Relaxed surfaces of Sc2CoSi2 (C2/m)

Miller indices refer to the conventional cell with roughly a = 9.9 Å, b = 3.9 Å, c = 9.4 Å, beta = 118.9°. A slab's termination, or an adsorbate's site, needn't be the most stable one. Unless it was free, the lattice is the bulk crystal's, which may come from another functional.

A (20-1) slab (8 Co, 16 Sc and 16 Si atoms), relaxed in RPBE:
40
Lattice="3.9866 0 0 0 16.6778 0 0 0 23.1304" pbc="T T F"
Sc 1.993 2.487 7.573
Sc 0 10.826 7.573
Si 0 4.417 7.658
Si 1.993 12.755 7.658
Sc 0 7.134 7.861
Sc 1.993 15.473 7.861
Si 0 0.748 8.345
Si 1.993 9.087 8.345
Co 1.993 4.956 8.689
Co 0 13.295 8.689
Co 0 2.909 9.437
Co 1.993 11.248 9.437
Si 1.993 7.104 9.834
Si 0 15.443 9.834
Sc 1.993 0.691 10.398
Sc 0 9.03 10.398
Si 1.993 3.419 10.469
Si 0 11.758 10.469
Sc 0 5.444 10.717
Sc 1.993 13.783 10.717
Sc 0 2.654 12.414
Sc 1.993 10.993 12.414
Si 1.993 4.679 12.661
Sc 1.993 7.407 12.733
Si 0 13.018 12.661
Sc 0 15.746 12.733
Si 1.993 0.994 13.296
Si 0 9.333 13.296
Co 0 5.189 13.693
Co 1.993 13.528 13.693
Co 1.993 3.142 14.441
Co 0 11.481 14.441
Si 0 7.35 14.786
Si 1.993 15.689 14.786
Sc 0 0.964 15.27
Sc 1.993 9.303 15.27
Si 0 3.682 15.472
Si 1.993 12.02 15.472
Sc 1.993 5.611 15.558
Sc 0 13.95 15.558

A (20-1) slab with H added as an adsorbate (16 Co, 1 H, 32 Sc and 32 Si atoms), relaxed in RPBE with the first 40 atoms held:
81
Lattice="7.9733 0 0 0 16.6778 0 0 0 23.1304" pbc="T T F"
Sc 1.993 2.487 6.323
Sc 5.98 2.487 6.323
Sc 0 10.826 6.323
Sc 3.987 10.826 6.323
Si 0 4.417 6.408
Si 3.987 4.417 6.408
Si 1.993 12.755 6.408
Si 5.98 12.755 6.408
Sc 0 7.134 6.611
Sc 3.987 7.134 6.611
Sc 1.993 15.473 6.611
Sc 5.98 15.473 6.611
Si 0 0.748 7.095
Si 3.987 0.748 7.095
Si 1.993 9.087 7.095
Si 5.98 9.087 7.095
Co 1.993 4.956 7.439
Co 5.98 4.956 7.439
Co 0 13.295 7.439
Co 3.987 13.295 7.439
Co 0 2.909 8.187
Co 3.987 2.909 8.187
Co 1.993 11.248 8.187
Co 5.98 11.248 8.187
Si 1.993 7.104 8.584
Si 5.98 7.104 8.584
Si 0 15.443 8.584
Si 3.987 15.443 8.584
Sc 1.993 0.691 9.148
Sc 5.98 0.691 9.148
Sc 0 9.03 9.148
Sc 3.987 9.03 9.148
Si 1.993 3.419 9.219
Si 5.98 3.419 9.219
Si 0 11.758 9.219
Si 3.987 11.758 9.219
Sc 0 5.444 9.467
Sc 3.987 5.444 9.467
Sc 1.993 13.783 9.467
Sc 5.98 13.783 9.467
Sc 1.993 10.992 11.136
Sc 3.988 2.654 11.162
Sc 7.971 2.654 11.162
Sc 5.98 10.998 11.163
Si 1.993 4.675 11.412
Si 5.98 4.678 11.413
Si 3.989 13.015 11.417
Si 7.971 13.015 11.417
Sc 1.993 7.4 11.484
Sc 5.98 7.409 11.485
Sc 3.992 15.741 11.48
Sc 7.968 15.741 11.48
Si 1.993 0.996 12.038
Si 5.98 0.987 12.044
Si 0.003 9.35 12.052
Si 3.984 9.35 12.052
Co 0 5.198 12.44
Co 3.987 5.198 12.44
Co 1.993 13.526 12.433
Co 5.98 13.513 12.468
Co 1.993 3.136 13.196
Co 5.98 3.137 13.196
Co 3.994 11.496 13.216
Co 7.966 11.496 13.216
Si 3.99 7.357 13.539
Si 7.97 7.357 13.539
Si 1.993 15.682 13.509
Si 5.98 15.681 13.549
Sc 3.991 0.974 14.012
Sc 7.969 0.974 14.012
Sc 1.993 9.291 14.008
Sc 5.98 9.321 14.02
Si 0.001 3.691 14.222
Si 3.986 3.691 14.222
Si 1.993 11.996 14.195
Sc 1.993 5.616 14.306
Sc 5.98 5.614 14.308
Si 5.98 12.054 14.268
Sc 0.034 13.968 14.337
Sc 3.953 13.968 14.337
H 1.993 13.088 15.449

A (20-1) slab with H added as an adsorbate (16 Co, 1 H, 32 Sc and 32 Si atoms), relaxed in RPBE with the first 40 atoms held:
81
Lattice="7.9733 0 0 0 16.6778 0 0 0 23.1304" pbc="T T F"
Sc 1.993 2.487 6.323
Sc 5.98 2.487 6.323
Sc 0 10.826 6.323
Sc 3.987 10.826 6.323
Si 0 4.417 6.408
Si 3.987 4.417 6.408
Si 1.993 12.755 6.408
Si 5.98 12.755 6.408
Sc 0 7.134 6.611
Sc 3.987 7.134 6.611
Sc 1.993 15.473 6.611
Sc 5.98 15.473 6.611
Si 0 0.748 7.095
Si 3.987 0.748 7.095
Si 1.993 9.087 7.095
Si 5.98 9.087 7.095
Co 1.993 4.956 7.439
Co 5.98 4.956 7.439
Co 0 13.295 7.439
Co 3.987 13.295 7.439
Co 0 2.909 8.187
Co 3.987 2.909 8.187
Co 1.993 11.248 8.187
Co 5.98 11.248 8.187
Si 1.993 7.104 8.584
Si 5.98 7.104 8.584
Si 0 15.443 8.584
Si 3.987 15.443 8.584
Sc 1.993 0.691 9.148
Sc 5.98 0.691 9.148
Sc 0 9.03 9.148
Sc 3.987 9.03 9.148
Si 1.993 3.419 9.219
Si 5.98 3.419 9.219
Si 0 11.758 9.219
Si 3.987 11.758 9.219
Sc 0 5.444 9.467
Sc 3.987 5.444 9.467
Sc 1.993 13.783 9.467
Sc 5.98 13.783 9.467
Sc 0 2.641 11.19
Sc 3.987 2.655 11.156
Sc 1.996 10.99 11.164
Sc 5.977 10.99 11.164
Si 1.992 4.676 11.416
Si 5.981 4.676 11.416
Si 0 13.01 11.418
Si 3.987 13.017 11.411
Sc 3.987 15.757 11.425
Sc 1.995 7.407 11.495
Sc 5.978 7.407 11.495
Sc 0 15.741 11.489
Si 1.986 0.998 12.045
Si 5.988 0.998 12.045
Si 0 9.343 12.063
Si 3.987 9.338 12.064
Co 3.987 5.195 12.45
Co 1.994 13.507 12.427
Co 5.979 13.507 12.427
Co 0 5.172 12.468
Co 2.007 3.136 13.191
Co 5.967 3.136 13.191
Co 0 11.495 13.206
Co 3.987 11.496 13.206
Si 2.043 15.669 13.437
Si 5.93 15.669 13.437
Si 3.987 7.35 13.555
Si 0 7.351 13.551
Sc 3.987 0.943 13.998
Sc 1.993 9.322 14.032
Sc 5.98 9.322 14.032
Sc 0 0.737 14.2
Si 0 3.581 14.197
Si 3.987 3.67 14.23
Si 1.972 12.057 14.231
Si 6.001 12.057 14.231
Sc 1.983 5.587 14.309
Sc 5.99 5.587 14.309
Sc 3.987 13.958 14.305
Sc 0 14.135 14.43
H 0 15.885 15.538

A (20-1) slab with H added as an adsorbate (16 Co, 1 H, 32 Sc and 32 Si atoms), relaxed in RPBE with the first 40 atoms held:
81
Lattice="7.9733 0 0 0 16.6778 0 0 0 23.1304" pbc="T T F"
Sc 1.993 2.487 6.323
Sc 5.98 2.487 6.323
Sc 0 10.826 6.323
Sc 3.987 10.826 6.323
Si 0 4.417 6.408
Si 3.987 4.417 6.408
Si 1.993 12.755 6.408
Si 5.98 12.755 6.408
Sc 0 7.134 6.611
Sc 3.987 7.134 6.611
Sc 1.993 15.473 6.611
Sc 5.98 15.473 6.611
Si 0 0.748 7.095
Si 3.987 0.748 7.095
Si 1.993 9.087 7.095
Si 5.98 9.087 7.095
Co 1.993 4.956 7.439
Co 5.98 4.956 7.439
Co 0 13.295 7.439
Co 3.987 13.295 7.439
Co 0 2.909 8.187
Co 3.987 2.909 8.187
Co 1.993 11.248 8.187
Co 5.98 11.248 8.187
Si 1.993 7.104 8.584
Si 5.98 7.104 8.584
Si 0 15.443 8.584
Si 3.987 15.443 8.584
Sc 1.993 0.691 9.148
Sc 5.98 0.691 9.148
Sc 0 9.03 9.148
Sc 3.987 9.03 9.148
Si 1.993 3.419 9.219
Si 5.98 3.419 9.219
Si 0 11.758 9.219
Si 3.987 11.758 9.219
Sc 0 5.444 9.467
Sc 3.987 5.444 9.467
Sc 1.993 13.783 9.467
Sc 5.98 13.783 9.467
Sc 0 2.656 11.162
Sc 3.987 2.655 11.162
Sc 1.989 10.994 11.165
Sc 5.985 10.994 11.165
Si 1.994 4.679 11.411
Si 5.98 4.679 11.411
Si 0 13.024 11.41
Si 3.987 13.024 11.402
Sc 1.99 7.407 11.482
Sc 5.984 7.407 11.482
Sc 0 15.746 11.481
Sc 3.987 15.748 11.482
Si 1.994 0.998 12.044
Si 5.979 0.998 12.044
Si 3.987 9.322 12.025
Si 0 9.334 12.059
Co 0 5.193 12.441
Co 3.987 5.187 12.446
Co 1.993 13.536 12.45
Co 5.98 13.536 12.45
Co 1.993 3.144 13.192
Co 5.98 3.144 13.192
Co 0 11.463 13.236
Co 3.987 11.46 13.153
Si 0 7.348 13.543
Si 3.987 7.345 13.525
Si 1.994 15.698 13.536
Si 5.979 15.698 13.536
Sc 0 0.968 14.016
Sc 3.987 0.969 14.019
Sc 2.01 9.284 14.018
Sc 5.963 9.284 14.018
Si 0 3.684 14.221
Si 3.987 3.682 14.224
Si 2.046 12.023 14.208
Si 5.927 12.023 14.208
Sc 1.994 5.61 14.305
Sc 5.979 5.61 14.305
Sc 0 13.973 14.286
Sc 3.987 13.961 14.315
H 0 11.782 14.752
